Relaxed structures: P41212 SiO2(100) on Pbcn MgNb2O6(010)

2 cells of SiO2(100) on 1 of MgNb2O6(010), with [010] along [001]; the film is strained by +3.2% and +1.2% in the plane and −0.4% along its normal. The learned potential PET-MAD placed the film on the substrate, for up to three pairs of terminations. DFT then relaxed up to 6 Å on each side of the interface, with the rest of the substrate held and the rest of the film rigid, and the same atoms of each slab alone.

The interface (14 Mg, 28 Nb, 148 O and 32 Si atoms), relaxed in r2SCAN+rVV10:
222
Lattice="5.0143 0 0 0 14.1566 0 0 0 51.84" pbc="T T F"
O 0.018 1.332 6.556
O 2.479 12.821 6.558
O 2.7 3.507 6.696
O 4.681 5.862 6.723
O 2.834 8.294 6.717
O 4.818 10.651 6.698
Mg 1.251 7.076 7.227
Nb 1.281 2.305 7.364
Nb 1.22 11.848 7.372
Nb 3.724 4.78 7.785
Nb 3.792 9.37 7.782
Mg 3.756 14.154 7.798
O 2.195 1.081 8.332
O 0.283 3.611 8.313
O 2.144 5.727 8.308
O 0.36 8.429 8.306
O 2.223 10.541 8.315
O 0.307 13.076 8.337
O 4.62 1.171 9.524
O 4.645 5.752 9.484
O 2.875 8.401 9.481
O 2.895 12.981 9.52
O 2.84 3.604 9.583
O 4.681 10.553 9.584
Mg 1.252 0 9.86
Nb 1.215 4.846 9.992
Nb 1.291 9.312 9.991
Nb 3.757 2.258 10.677
Nb 3.764 11.9 10.675
Mg 3.76 7.078 10.794
O 0.381 3.473 11.07
O 2.065 5.968 11.114
O 0.443 8.188 11.113
O 2.128 10.684 11.069
O 2.158 1.335 11.159
O 0.349 12.822 11.16
O 4.654 1.344 12.345
O 2.867 12.812 12.345
O 2.911 3.456 12.448
O 4.572 5.958 12.39
O 2.949 8.199 12.39
O 4.611 10.701 12.448
Mg 1.254 7.078 12.684
Nb 1.264 2.256 12.794
Nb 1.244 11.901 12.794
Nb 3.771 4.822 13.54
Nb 3.751 9.334 13.54
Mg 3.761 0 13.65
O 2.065 1.121 13.943
O 0.403 3.622 13.886
O 2.104 10.534 13.886
O 0.442 13.036 13.943
O 2.147 5.734 13.988
O 0.36 8.423 13.988
O 4.572 1.121 15.232
O 4.654 5.734 15.188
O 2.867 8.423 15.188
O 2.949 13.036 15.232
O 2.911 3.622 15.29
O 4.611 10.534 15.29
Mg 1.254 0 15.526
Nb 1.264 4.822 15.636
Nb 1.244 9.334 15.636
Nb 3.771 2.256 16.382
Nb 3.751 11.901 16.382
Mg 3.761 7.078 16.492
O 0.403 3.456 16.728
O 2.104 10.701 16.728
O 2.147 1.344 16.83
O 2.065 5.958 16.785
O 0.442 8.199 16.785
O 0.36 12.812 16.83
O 4.654 1.344 18.03
O 2.867 12.812 18.03
O 2.911 3.456 18.132
O 4.572 5.958 18.075
O 2.949 8.199 18.075
O 4.611 10.701 18.132
Mg 1.254 7.078 18.368
Nb 1.264 2.256 18.478
Nb 1.244 11.901 18.478
Nb 3.771 4.822 19.224
Nb 3.751 9.334 19.224
Mg 3.761 0 19.334
O 2.065 1.121 19.628
O 0.403 3.622 19.57
O 2.104 10.534 19.57
O 0.442 13.036 19.628
O 2.147 5.734 19.673
O 0.36 8.423 19.673
O 4.584 1.121 20.893
O 4.649 5.738 20.9
O 2.871 8.422 20.91
O 2.929 13.042 20.868
O 2.917 3.623 20.976
O 4.604 10.535 20.95
Mg 1.248 0.003 21.203
Nb 1.263 4.853 21.326
Nb 1.242 9.317 21.328
Nb 3.767 2.248 22.036
Nb 3.721 11.901 22.002
Mg 3.776 7.084 22.333
O 2.086 10.731 22.345
O 0.453 3.401 22.392
O 2.203 1.284 22.515
O 2.075 5.969 22.471
O 0.311 12.827 22.483
O 0.451 8.248 22.564
O 4.658 1.337 23.712
O 4.6 10.686 23.726
O 2.829 12.845 23.688
O 2.936 3.412 23.807
O 4.626 5.959 23.872
O 2.932 8.207 23.973
Nb 1.239 2.344 24.106
Nb 1.196 11.945 24.146
Mg 1.217 7.106 24.189
Mg 3.743 0.006 24.827
Nb 3.632 4.836 24.946
Nb 3.753 9.528 24.911
O 2.053 10.527 25.036
O 0.538 3.631 25.065
O 2.251 5.872 25.311
O 0.28 12.988 25.288
O 2 1.079 25.542
O 0.205 8.17 25.751
O 3.917 10.309 26.672
O 3.815 4.194 26.773
Si 1.413 1.203 27.099
O 4.864 1.696 27.08
Si 0.597 8.116 27.359
Si 3.868 2.884 27.681
O 1.723 9.25 27.702
O 2.371 2.271 27.814
O 1.514 13.959 27.897
O 1.241 6.744 27.951
Si 3.269 9.621 27.981
O 4.226 8.323 28.207
O 4.302 3.294 29.169
O 3.412 10.607 29.221
O 3.145 5.75 29.528
Si 1.655 6.383 29.486
Si 1.546 13.514 29.466
O 0.506 12.286 29.668
O 3.047 13.083 29.862
Si 4.21 4.652 30.051
O 0.671 5.267 30.08
Si 4.023 11.821 30.07
O 1.203 0.63 30.394
O 1.482 7.712 30.416
O 3.855 4.189 31.547
O 4.011 11.277 31.585
Si 1.147 1.115 31.939
Si 1.147 8.194 31.939
O 4.646 1.635 32.14
O 4.646 8.713 32.14
O 2.139 2.354 32.245
O 2.139 9.432 32.245
Si 3.655 2.874 32.445
Si 3.655 9.952 32.445
O 1.441 6.92 32.888
O 1.441 13.998 32.888
O 3.842 3.377 33.967
O 3.842 10.456 33.967
Si 1.63 6.412 34.407
Si 1.63 13.49 34.407
O 3.145 5.893 34.609
O 3.145 12.972 34.609
O 0.637 5.174 34.711
O 0.637 12.252 34.711
Si 4.136 4.654 34.913
Si 4.136 11.732 34.913
O 1.336 0.609 35.354
O 1.336 7.688 35.354
O 3.95 4.149 36.434
O 3.95 11.227 36.434
Si 1.147 1.115 36.874
Si 1.147 8.194 36.874
O 4.646 1.635 37.074
O 4.646 8.713 37.074
O 2.139 2.354 37.179
O 2.139 9.432 37.179
Si 3.655 2.874 37.38
Si 3.655 9.952 37.38
O 1.441 6.92 37.822
O 1.441 13.998 37.822
O 3.842 3.377 38.901
O 3.842 10.456 38.901
Si 1.63 6.412 39.342
Si 1.63 13.49 39.342
O 3.145 5.893 39.544
O 3.145 12.972 39.544
O 0.637 5.174 39.646
O 0.637 12.252 39.646
Si 4.136 4.654 39.848
Si 4.136 11.732 39.848
O 1.336 0.609 40.288
O 1.336 7.688 40.288
O 3.98 4.156 41.39
O 3.98 11.234 41.39
Si 1.172 1.095 41.817
Si 1.172 8.173 41.817
O 4.666 1.62 42.035
O 4.666 8.699 42.035
O 2.143 2.367 42.061
O 2.143 9.446 42.061
Si 3.655 2.836 42.283
Si 3.655 9.915 42.283
O 1.525 6.907 42.733
O 1.525 13.985 42.733
O 3.801 3.427 43.816
O 3.801 10.506 43.816
Si 4.207 4.889 44.242
Si 4.207 11.967 44.242
Si 1.6 6.653 44.369
Si 1.6 13.731 44.369
O 0.705 5.193 44.458
O 3.139 5.973 44.543
O 0.705 12.272 44.458
O 3.139 13.052 44.543
O 1.215 0.72 45.289
O 1.215 7.798 45.289

The strained slab of P41212 SiO2(100) alone (64 O and 32 Si atoms), relaxed in r2SCAN+rVV10:
96
Lattice="5.0143 0 0 0 14.1566 0 0 0 32" pbc="T T F"
O 4.502 4.08 6.686
O 4.62 9.207 7.042
O 2.431 2.293 7.211
O 4.839 1.509 7.584
Si 3.94 2.979 7.566
Si 1.358 1.275 7.659
O 1.101 6.979 8.15
Si 0.666 8.529 8.135
O 2.049 9.384 8.134
O 1.798 13.988 8.153
Si 3.617 9.67 8.281
O 3.731 11.218 8.761
O 3.798 3.224 9.195
O 4.568 8.848 9.351
O 3.048 5.754 9.604
Si 1.542 6.317 9.577
Si 1.806 13.533 9.736
O 0.556 5.106 9.948
O 0.795 12.307 9.995
Si 4.052 4.57 10.051
Si 4.235 11.924 10.126
O 3.315 13.26 10.208
O 1.287 0.702 10.491
O 1.47 7.586 10.593
O 3.989 11.128 11.5
O 3.859 4.152 11.607
Si 1.147 1.111 12.053
Si 1.147 8.19 12.053
O 4.645 1.63 12.253
O 4.645 8.709 12.253
O 2.139 2.35 12.358
O 2.139 9.428 12.358
Si 3.654 2.87 12.559
Si 3.654 9.948 12.559
O 1.44 6.916 13.001
O 1.44 13.994 13.001
O 3.842 3.373 14.08
O 3.842 10.451 14.08
Si 1.629 6.408 14.521
Si 1.629 13.486 14.521
O 3.144 5.889 14.722
O 3.144 12.967 14.722
O 0.636 5.17 14.825
O 0.636 12.248 14.825
Si 4.135 4.65 15.026
Si 4.135 11.728 15.026
O 1.335 0.605 15.467
O 1.335 7.683 15.467
O 3.95 4.145 16.547
O 3.95 11.223 16.547
Si 1.147 1.111 16.987
Si 1.147 8.19 16.987
O 4.645 1.63 17.188
O 4.645 8.709 17.188
O 2.139 2.35 17.292
O 2.139 9.428 17.292
Si 3.654 2.87 17.493
Si 3.654 9.948 17.493
O 1.44 6.916 17.936
O 1.44 13.994 17.936
O 3.842 3.373 19.015
O 3.842 10.451 19.015
Si 1.629 6.408 19.455
Si 1.629 13.486 19.455
O 3.144 5.889 19.657
O 3.144 12.967 19.657
O 0.636 5.17 19.759
O 0.636 12.248 19.759
Si 4.135 4.65 19.961
Si 4.135 11.728 19.961
O 1.335 0.605 20.402
O 1.335 7.683 20.402
O 3.98 4.152 21.504
O 3.98 11.23 21.504
Si 1.171 1.09 21.93
Si 1.171 8.169 21.93
O 4.666 1.616 22.148
O 4.666 8.695 22.148
O 2.143 2.363 22.175
O 2.143 9.441 22.175
Si 3.654 2.832 22.397
Si 3.654 9.91 22.397
O 1.524 6.902 22.847
O 1.524 13.981 22.847
O 3.801 3.423 23.929
O 3.801 10.501 23.929
Si 4.206 4.885 24.355
Si 4.206 11.963 24.355
Si 1.6 6.648 24.482
Si 1.6 13.727 24.482
O 0.704 5.189 24.571
O 0.704 12.267 24.571
O 3.139 5.969 24.656
O 3.139 13.047 24.656
O 1.214 0.715 25.403
O 1.214 7.794 25.403

The interface (14 Mg, 28 Nb, 148 O and 32 Si atoms), relaxed in r2SCAN+rVV10:
222
Lattice="5.0143 0 0 0 14.1566 0 0 0 53.76" pbc="T T F"
O 0.018 1.332 6.898
O 2.479 12.821 6.9
O 2.7 3.507 7.038
O 4.818 10.651 7.04
O 4.681 5.862 7.064
O 2.834 8.294 7.059
Mg 1.251 7.076 7.569
Nb 1.281 2.305 7.707
Nb 1.22 11.848 7.714
Nb 3.724 4.78 8.127
Nb 3.792 9.37 8.124
Mg 3.756 14.154 8.14
O 2.144 5.727 8.65
O 0.36 8.429 8.648
O 2.195 1.081 8.674
O 0.283 3.611 8.655
O 2.223 10.541 8.657
O 0.307 13.076 8.679
O 4.645 5.752 9.826
O 2.875 8.401 9.823
O 4.62 1.171 9.866
O 2.84 3.604 9.925
O 4.681 10.553 9.926
O 2.895 12.981 9.863
Mg 1.252 0 10.202
Nb 1.215 4.846 10.334
Nb 1.291 9.312 10.333
Nb 3.757 2.258 11.019
Nb 3.764 11.9 11.017
Mg 3.76 7.078 11.137
O 0.381 3.473 11.412
O 2.128 10.684 11.411
O 2.158 1.335 11.501
O 2.065 5.968 11.456
O 0.443 8.188 11.455
O 0.349 12.822 11.502
O 4.654 1.344 12.687
O 4.572 5.958 12.732
O 2.949 8.199 12.732
O 2.867 12.812 12.687
O 2.911 3.456 12.79
O 4.611 10.701 12.79
Mg 1.254 7.078 13.025
Nb 1.264 2.256 13.136
Nb 1.244 11.901 13.136
Nb 3.771 4.822 13.882
Nb 3.751 9.334 13.882
Mg 3.761 0 13.992
O 0.403 3.622 14.228
O 2.104 10.534 14.228
O 2.065 1.121 14.285
O 2.147 5.734 14.33
O 0.36 8.423 14.33
O 0.442 13.036 14.285
O 4.654 5.734 15.53
O 2.867 8.423 15.53
O 4.572 1.121 15.575
O 2.911 3.622 15.632
O 4.611 10.534 15.632
O 2.949 13.036 15.575
Mg 1.254 0 15.868
Nb 1.264 4.822 15.978
Nb 1.244 9.334 15.978
Nb 3.771 2.256 16.724
Nb 3.751 11.901 16.724
Mg 3.761 7.078 16.834
O 0.403 3.456 17.07
O 2.065 5.958 17.128
O 0.442 8.199 17.128
O 2.104 10.701 17.07
O 2.147 1.344 17.172
O 0.36 12.812 17.172
O 4.654 1.344 18.372
O 4.572 5.958 18.417
O 2.949 8.199 18.417
O 2.867 12.812 18.372
O 2.911 3.456 18.474
O 4.611 10.701 18.474
Mg 1.254 7.078 18.71
Nb 1.264 2.256 18.82
Nb 1.244 11.901 18.82
Nb 3.771 4.822 19.566
Nb 3.751 9.334 19.566
Mg 3.761 0 19.677
O 0.403 3.622 19.912
O 2.104 10.534 19.912
O 2.065 1.121 19.97
O 2.147 5.734 20.015
O 0.36 8.423 20.015
O 0.442 13.036 19.97
O 2.924 12.992 21.143
O 4.585 1.091 21.234
O 2.914 3.62 21.274
O 4.668 5.744 21.253
O 2.865 8.395 21.255
O 4.616 10.488 21.336
Mg 1.261 14.114 21.544
Nb 1.282 4.823 21.646
Nb 1.233 9.292 21.703
Nb 3.776 2.237 22.352
Nb 3.695 11.906 22.355
O 0.395 3.445 22.65
Mg 3.813 7.064 22.668
O 2.137 1.352 22.801
O 2.141 10.602 22.816
O 0.291 12.805 22.816
O 2.119 5.891 22.879
O 0.507 8.172 22.945
O 2.691 12.938 23.799
O 4.581 1.372 24.057
O 2.951 3.5 24.052
O 4.479 10.82 24.164
Nb 1.241 2.227 24.43
O 2.988 8.081 24.378
O 4.622 6.014 24.455
Mg 1.396 6.855 24.459
Nb 1.132 12.101 24.596
Nb 3.324 9.701 25.137
Mg 3.444 14.109 25.249
O 0.601 3.759 25.312
Nb 3.856 4.541 25.285
O 1.644 10.328 25.462
O 0.094 13.195 25.485
O 2.071 1.276 25.664
O 2.464 5.778 26.245
O 2.445 12.61 26.247
O 3.793 3.489 26.937
O 4.125 9.6 26.852
O 0.459 11.699 27.814
Si 1.938 12.356 27.756
Si 2.164 5.583 27.858
O 0.974 4.512 28.081
Si 4.348 10.604 28.146
Si 4.491 3.956 28.322
O 2.947 11.316 28.487
O 1.791 6.974 28.624
O 1.958 13.755 28.574
O 3.504 5.185 28.706
O 4.471 2.827 29.448
O 4.768 9.765 29.432
Si 2.204 0.011 30.115
Si 2.231 7.129 30.198
O 3.744 0.455 30.341
O 3.792 7.51 30.378
O 1.246 1.248 30.516
Si 4.721 1.718 30.586
Si 4.798 8.742 30.661
O 1.321 8.296 30.827
O 1.871 5.769 31
O 1.851 12.877 31.014
O 4.44 2.333 32.049
O 4.385 9.413 32.056
Si 1.641 5.327 32.537
Si 1.641 12.405 32.537
O 0.125 4.807 32.738
O 0.125 11.886 32.738
O 2.633 4.088 32.842
O 2.633 11.166 32.842
Si 4.148 3.568 33.043
Si 4.148 10.646 33.043
O 1.935 6.601 33.486
O 1.935 13.679 33.486
O 4.336 3.065 34.565
O 4.336 10.143 34.565
Si 2.123 0.03 35.005
Si 2.123 7.108 35.005
O 3.639 0.549 35.207
O 3.639 7.627 35.207
O 1.131 1.268 35.309
O 1.131 8.346 35.309
Si 4.629 1.788 35.511
Si 4.629 8.866 35.511
O 1.829 5.833 35.952
O 1.829 12.911 35.952
O 4.444 2.293 37.032
O 4.444 9.371 37.032
Si 1.641 5.327 37.472
Si 1.641 12.405 37.472
O 0.125 4.807 37.672
O 0.125 11.886 37.672
O 2.633 4.088 37.777
O 2.633 11.166 37.777
Si 4.148 3.568 37.977
Si 4.148 10.646 37.977
O 1.935 6.601 38.42
O 1.935 13.679 38.42
O 4.336 3.065 39.499
O 4.336 10.143 39.499
Si 2.123 0.03 39.94
Si 2.123 7.108 39.94
O 3.639 0.549 40.141
O 3.639 7.627 40.141
O 1.131 1.268 40.243
O 1.131 8.346 40.243
Si 4.629 1.788 40.445
Si 4.629 8.866 40.445
O 1.829 5.833 40.886
O 1.829 12.911 40.886
O 4.435 2.235 41.989
O 4.435 9.313 41.989
Si 1.578 5.195 42.334
Si 1.578 12.273 42.334
O 0.038 4.776 42.464
O 0.038 11.854 42.464
O 2.556 3.951 42.58
O 2.556 11.029 42.58
Si 4.094 3.539 42.891
Si 4.094 10.618 42.891
O 1.903 6.332 43.466
O 1.903 13.41 43.466
Si 2.313 0.506 44.312
Si 2.313 7.584 44.312
O 4.273 3.198 44.439
O 4.273 10.276 44.439
O 3.818 0.646 44.67
O 1.232 1.557 44.652
O 3.818 7.725 44.67
O 1.232 8.635 44.652
Si 4.745 1.929 45.382
Si 4.745 9.007 45.382
O 4.743 1.955 46.893
O 4.743 9.033 46.893

The strained slab of P41212 SiO2(100) alone (64 O and 32 Si atoms), relaxed in r2SCAN+rVV10:
96
Lattice="5.0143 0 0 0 14.1566 0 0 0 34.56" pbc="T T F"
O 1.394 12.972 6.897
O 3.634 4.072 8.242
Si 1.696 12.704 8.352
O 2.77 11.407 8.716
O 1.158 4.061 9.313
Si 2.589 4.785 9.307
O 2.283 6.385 9.332
O 0.376 12.085 9.265
Si 4.157 11.171 9.354
O 2.263 13.834 9.414
Si 4.638 3.646 9.494
O 4.616 2.13 10.021
O 4.273 9.878 10.241
O 3.667 4.478 10.551
Si 2.224 7.02 10.831
O 1.202 8.273 10.932
Si 2.393 14.023 10.991
O 3.704 7.516 11.217
Si 4.724 8.736 11.316
O 3.934 0.106 11.444
Si 4.886 1.413 11.445
O 1.444 1.056 11.542
O 1.941 12.657 11.744
O 1.747 5.832 11.804
O 4.526 2.276 12.757
O 4.622 9.337 12.8
Si 1.721 5.221 13.296
Si 1.721 12.299 13.296
O 0.205 4.702 13.496
O 0.205 11.78 13.496
O 2.713 3.982 13.601
O 2.713 11.06 13.601
Si 4.229 3.462 13.801
Si 4.229 10.541 13.801
O 2.015 6.495 14.244
O 2.015 13.573 14.244
O 4.416 2.959 15.323
O 4.416 10.037 15.323
Si 2.203 7.002 15.763
Si 2.203 14.081 15.763
O 3.719 0.443 15.965
O 3.719 7.521 15.965
O 1.211 1.162 16.067
O 1.211 8.24 16.067
Si 4.71 1.682 16.269
Si 4.71 8.76 16.269
O 1.909 5.727 16.71
O 1.909 12.805 16.71
O 4.524 2.187 17.79
O 4.524 9.265 17.79
Si 1.721 5.221 18.23
Si 1.721 12.299 18.23
O 0.205 4.702 18.43
O 0.205 11.78 18.43
O 2.713 3.982 18.535
O 2.713 11.06 18.535
Si 4.229 3.462 18.736
Si 4.229 10.541 18.736
O 2.015 6.495 19.178
O 2.015 13.573 19.178
O 4.416 2.959 20.258
O 4.416 10.037 20.258
Si 2.203 7.002 20.698
Si 2.203 14.081 20.698
O 3.719 0.443 20.9
O 3.719 7.521 20.9
O 1.211 1.162 21.002
O 1.211 8.24 21.002
Si 4.71 1.682 21.204
Si 4.71 8.76 21.204
O 1.909 5.727 21.645
O 1.909 12.805 21.645
O 4.515 2.129 22.747
O 4.515 9.207 22.747
Si 1.658 5.089 23.093
Si 1.658 12.168 23.093
O 0.118 4.67 23.222
O 0.118 11.749 23.222
O 2.636 3.845 23.338
O 2.636 10.923 23.338
Si 4.174 3.434 23.65
Si 4.174 10.512 23.65
O 1.983 6.226 24.224
O 1.983 13.305 24.224
Si 2.393 0.4 25.071
Si 2.393 7.479 25.071
O 4.354 3.092 25.197
O 4.354 10.17 25.197
O 3.898 0.541 25.428
O 1.312 1.451 25.41
O 3.898 7.619 25.428
O 1.312 8.529 25.41
Si 4.825 1.823 26.14
Si 4.825 8.901 26.14
O 4.823 1.849 27.651
O 4.823 8.927 27.651
